Relaxed surfaces of BaSrTi2O6 (R3m)

Miller indices refer to the conventional cell with roughly a = 5.6 Å, c = 13.7 Å. A slab's termination, or an adsorbate's site, needn't be the most stable one. Unless it was free, the lattice is the bulk crystal's, which may come from another functional.

A (01-12) slab (3 Ba, 18 O, 3 Sr and 6 Ti atoms), relaxed in r2SCAN+rVV10 with the first 10 atoms held:
30
Lattice="5.5836 0 0 0 5.5925 0 0 0 25.7397" pbc="T T F"
Ti 2.792 0.063 11.927
O 1.406 1.356 11.86
O 4.177 1.356 11.86
Ti 0 2.859 11.927
O 1.392 4.145 11.851
O 4.192 4.145 11.851
O 0 2.756 13.821
O 2.792 5.565 13.821
Sr 0 0.047 13.888
Ba 2.792 2.815 13.869
O 1.426 1.311 7.949
O 4.157 1.311 7.949
O 1.39 4.078 7.956
O 4.193 4.078 7.956
Ti 2.792 0.089 8.056
Ti 0 2.877 8.058
Ba 0 0.007 9.837
Sr 2.792 2.83 9.756
O 0 2.756 9.913
O 2.792 5.542 9.911
O 1.385 4.187 15.843
O 4.199 4.187 15.843
Ti 2.792 0.025 15.868
O 1.396 1.379 15.856
O 4.188 1.379 15.856
Ti 0 2.826 15.869
Sr 2.792 2.822 17.509
Ba 0 0.011 17.791
O 0 2.791 17.773
O 2.792 5.546 17.772
